Relaxed crystal structures

Ca5Sn2As6 (Pbam), no spin, relaxed in r2SCAN:
{"group": "Pbam", "cell": {"a": 11.827, "b": 13.697, "c": 4.138}, "sites": [["Ca", "2a", 0, 0, 0], ["Ca", "4g", 0.1227, 0.2388, 0], ["Ca", "4g", 0.127, 0.5665, 0], ["Sn", "4h", 0.2157, 0.8935, 0.5], ["As", "4g", 0.1273, 0.7998, 0], ["As", "4h", 0.0661, 0.3855, 0.5], ["As", "4h", 0.1704, 0.0802, 0.5]]}

Ca5Ti2As6 (Pbam), relaxed in r2SCAN:
{"group": "Pbam", "cell": {"a": 11.656, "b": 13.648, "c": 4.079}, "sites": [["Ca", "2a", 0, 0, 0], ["Ca", "4g", 0.1123, 0.2368, 0], ["Ca", "4g", 0.1284, 0.5743, 0], ["Ti", "4h", 0.2212, 0.898, 0.5], ["As", "4g", 0.1437, 0.8136, 0], ["As", "4h", 0.0729, 0.3917, 0.5], ["As", "4h", 0.1721, 0.0736, 0.5]]}

Ca5Ti2Sb6 (Pbam), relaxed in r2SCAN:
{"group": "Pbam", "cell": {"a": 12.396, "b": 14.546, "c": 4.372}, "sites": [["Ca", "2a", 0, 0, 0], ["Ca", "4g", 0.1154, 0.2383, 0], ["Ca", "4g", 0.1303, 0.5717, 0], ["Ti", "4h", 0.2218, 0.8993, 0.5], ["Sb", "4g", 0.1407, 0.8114, 0], ["Sb", "4h", 0.0671, 0.3924, 0.5], ["Sb", "4h", 0.1714, 0.078, 0.5]]}

Ca5As6P2 (C2/m), relaxed in r2SCAN:
{"group": "C2/m", "cell": {"a": 7.118, "b": 12.261, "c": 7.67, "beta": 108.24}, "sites": [["Ca", "4g", 0, 0.3344, 0], ["Ca", "4h", 0, 0.173, 0.5], ["Ca", "2d", 0, 0.5, 0.5], ["P", "4i", 0.0517, 0, 0.1597], ["As", "4i", 0.7715, 0, 0.2423], ["As", "8j", 0.2352, 0.1559, 0.2406]]}

Ca5Sb6P2 (C2/m), relaxed in r2SCAN:
{"group": "C2/m", "cell": {"a": 7.681, "b": 13.221, "c": 8.149, "beta": 108.44}, "sites": [["Ca", "4g", 0, 0.3345, 0], ["Ca", "4h", 0, 0.1707, 0.5], ["Ca", "2d", 0, 0.5, 0.5], ["P", "4i", 0.049, 0, 0.1502], ["Sb", "4i", 0.7659, 0, 0.2405], ["Sb", "8j", 0.2371, 0.1585, 0.238]]}

Ca5Sb2As6 (C2/m), relaxed in r2SCAN:
{"group": "C2/m", "cell": {"a": 7.303, "b": 12.624, "c": 8.008, "beta": 107.49}, "sites": [["Ca", "4g", 0, 0.334, 0], ["Ca", "4h", 0, 0.1735, 0.5], ["Ca", "2d", 0, 0.5, 0.5], ["Sb", "4i", 0.0593, 0, 0.1826], ["As", "4i", 0.7459, 0, 0.2591], ["As", "8j", 0.254, 0.1701, 0.254]]}
